Relaxed structures: Hf2AgS4

The amount of Au in Hf2AgS4 was varied, by putting it in place of one Ag atom in cells of 56 and 28 atoms. In each cell the atoms and the lattice relaxed.

Hf2AgS4 (Fd-3m), relaxed in PBEsol:
{"group": "Fd-3m", "origin": 2, "cell": {"a": 10.521}, "sites": [["Ag", "8a", 0.125, 0.125, 0.125], ["Hf", "16d", 0, 0, 0.5], ["S", "32e", 0.0081, 0.0081, 0.7419]]}

Hf2AgS4 (Fd-3m), relaxed in r2SCAN+SOC:
{"group": "Fd-3m", "origin": 2, "cell": {"a": 10.633}, "sites": [["Ag", "8a", 0.125, 0.125, 0.125], ["Hf", "16d", 0, 0, 0.5], ["S", "32e", 0.0092, 0.0092, 0.7408]]}

Hf2AgS4 (Fd-3m), relaxed in HSE06:
{"group": "Fd-3m", "origin": 2, "cell": {"a": 10.66}, "sites": [["Ag", "8a", 0.125, 0.125, 0.125], ["Hf", "16d", 0, 0, 0.5], ["S", "32e", 0.0095, 0.0095, 0.7405]]}

Hf2AgS4 (Fd-3m), relaxed in HISS:
{"group": "Fd-3m", "origin": 2, "cell": {"a": 10.646}, "sites": [["Ag", "8a", 0.125, 0.125, 0.125], ["Hf", "16d", 0, 0, 0.5], ["S", "32e", 0.0098, 0.0098, 0.7402]]}

Au substituting for Ag in Hf2AgS4 (Fd-3m), 12.5% Au, relaxed in r2SCAN:
{"group": "P-43m", "cell": {"a": 10.633}, "sites": [["Ag", "3d", 0, 0, 0.5], ["Ag", "4e", 0.2502, 0.2502, 0.7498], ["Au", "1b", 0.5, 0.5, 0.5], ["Hf", "4e", 0.1252, 0.1252, 0.1252], ["Hf", "12i", 0.1261, 0.3753, 0.3753], ["S", "4e", 0.1158, 0.1158, 0.8842], ["S", "4e", 0.3668, 0.3668, 0.3668], ["S", "12i", 0.1153, 0.3839, 0.6161], ["S", "12i", 0.1343, 0.1343, 0.3661]]}

Au substituting for Ag in Hf2AgS4 (Fd-3m), 12.5% Au, relaxed in PBEsol:
{"group": "P-43m", "cell": {"a": 10.517}, "sites": [["Ag", "3d", 0, 0, 0.5], ["Ag", "4e", 0.2502, 0.2502, 0.7498], ["Au", "1b", 0.5, 0.5, 0.5], ["Hf", "4e", 0.1251, 0.1251, 0.1251], ["Hf", "12i", 0.1258, 0.3751, 0.3751], ["S", "4e", 0.1169, 0.1169, 0.8831], ["S", "4e", 0.3676, 0.3676, 0.3676], ["S", "12i", 0.1164, 0.383, 0.617], ["S", "12i", 0.1332, 0.1332, 0.367]]}

Au substituting for Ag in Hf2AgS4 (Fd-3m), 12.5% Au, relaxed in r2SCAN+SOC:
{"group": "P-43m", "cell": {"a": 10.626}, "sites": [["Ag", "3d", 0, 0, 0.5], ["Ag", "4e", 0.2502, 0.2502, 0.7498], ["Au", "1b", 0.5, 0.5, 0.5], ["Hf", "4e", 0.1253, 0.1253, 0.1253], ["Hf", "12i", 0.1262, 0.3754, 0.3754], ["S", "4e", 0.1158, 0.1158, 0.8842], ["S", "4e", 0.3671, 0.3671, 0.3671], ["S", "12i", 0.1152, 0.3838, 0.6162], ["S", "12i", 0.1344, 0.1344, 0.3662]]}

Au substituting for Ag in Hf2AgS4 (Fd-3m), 12.5% Au, relaxed in HSE06:
{"group": "P-43m", "cell": {"a": 10.653}, "sites": [["Ag", "3d", 0, 0, 0.5], ["Ag", "4e", 0.2501, 0.2501, 0.7499], ["Au", "1b", 0.5, 0.5, 0.5], ["Hf", "4e", 0.1255, 0.1255, 0.1255], ["Hf", "12i", 0.1263, 0.3756, 0.3756], ["S", "4e", 0.1154, 0.1154, 0.8846], ["S", "4e", 0.3668, 0.3668, 0.3668], ["S", "12i", 0.1146, 0.384, 0.616], ["S", "12i", 0.1348, 0.1348, 0.3659]]}

Au substituting for Ag in Hf2AgS4 (Fd-3m), 12.5% Au, relaxed in HISS:
{"group": "P-43m", "cell": {"a": 10.638}, "sites": [["Ag", "3d", 0, 0, 0.5], ["Ag", "4e", 0.25, 0.25, 0.75], ["Au", "1b", 0.5, 0.5, 0.5], ["Hf", "4e", 0.1256, 0.1256, 0.1256], ["Hf", "12i", 0.1263, 0.3756, 0.3756], ["S", "4e", 0.1151, 0.1151, 0.8849], ["S", "4e", 0.3666, 0.3666, 0.3666], ["S", "12i", 0.1143, 0.3843, 0.6157], ["S", "12i", 0.1351, 0.1351, 0.3657]]}

Au substituting for Ag in Hf2AgS4 (Fd-3m), 25% Au, relaxed in r2SCAN:
{"group": "P-4m2", "cell": {"a": 7.508, "c": 10.646}, "sites": [["Ag", "1c", 0.5, 0.5, 0.5], ["Ag", "2g", 0, 0.5, 0.7503], ["Au", "1a", 0, 0, 0], ["Hf", "4j", 0, 0.2497, 0.3738], ["Hf", "4k", 0.2487, 0.5, 0.1244], ["S", "4j", 0, 0.2326, 0.6149], ["S", "4j", 0, 0.2664, 0.1334], ["S", "4k", 0.2322, 0.5, 0.3651], ["S", "4k", 0.2684, 0.5, 0.8841]]}

Au substituting for Ag in Hf2AgS4 (Fd-3m), 25% Au, relaxed in PBEsol:
{"group": "P-4m2", "cell": {"a": 7.426, "c": 10.536}, "sites": [["Ag", "1c", 0.5, 0.5, 0.5], ["Ag", "2g", 0, 0.5, 0.7504], ["Au", "1a", 0, 0, 0], ["Hf", "4j", 0, 0.2498, 0.3742], ["Hf", "4k", 0.2487, 0.5, 0.1248], ["S", "4j", 0, 0.2347, 0.6161], ["S", "4j", 0, 0.2644, 0.1329], ["S", "4k", 0.2344, 0.5, 0.3663], ["S", "4k", 0.2662, 0.5, 0.8834]]}

Au substituting for Ag in Hf2AgS4 (Fd-3m), 25% Au, relaxed in r2SCAN+SOC:
{"group": "P-4m2", "cell": {"a": 7.499, "c": 10.645}, "sites": [["Ag", "1c", 0.5, 0.5, 0.5], ["Ag", "2g", 0, 0.5, 0.7502], ["Au", "1a", 0, 0, 0], ["Hf", "4j", 0, 0.2497, 0.3737], ["Hf", "4k", 0.2485, 0.5, 0.1243], ["S", "4j", 0, 0.2328, 0.6147], ["S", "4j", 0, 0.2657, 0.1332], ["S", "4k", 0.2324, 0.5, 0.3648], ["S", "4k", 0.2683, 0.5, 0.8842]]}

Au substituting for Ag in Hf2AgS4 (Fd-3m), 25% Au, relaxed in HSE06:
{"group": "P-4m2", "cell": {"a": 7.522, "c": 10.666}, "sites": [["Ag", "1c", 0.5, 0.5, 0.5], ["Ag", "2g", 0, 0.5, 0.75], ["Au", "1a", 0, 0, 0], ["Hf", "4j", 0, 0.2498, 0.3733], ["Hf", "4k", 0.2488, 0.5, 0.124], ["S", "4j", 0, 0.232, 0.6142], ["S", "4j", 0, 0.2668, 0.1333], ["S", "4k", 0.2315, 0.5, 0.3645], ["S", "4k", 0.2693, 0.5, 0.884]]}

Au substituting for Ag in Hf2AgS4 (Fd-3m), 25% Au, relaxed in HISS:
{"group": "P-4m2", "cell": {"a": 7.511, "c": 10.648}, "sites": [["Ag", "1c", 0.5, 0.5, 0.5], ["Ag", "2g", 0, 0.5, 0.7499], ["Au", "1a", 0, 0, 0], ["Hf", "4j", 0, 0.2498, 0.3733], ["Hf", "4k", 0.2489, 0.5, 0.1239], ["S", "4j", 0, 0.2314, 0.6139], ["S", "4j", 0, 0.2673, 0.1333], ["S", "4k", 0.2308, 0.5, 0.3642], ["S", "4k", 0.2699, 0.5, 0.8842]]}
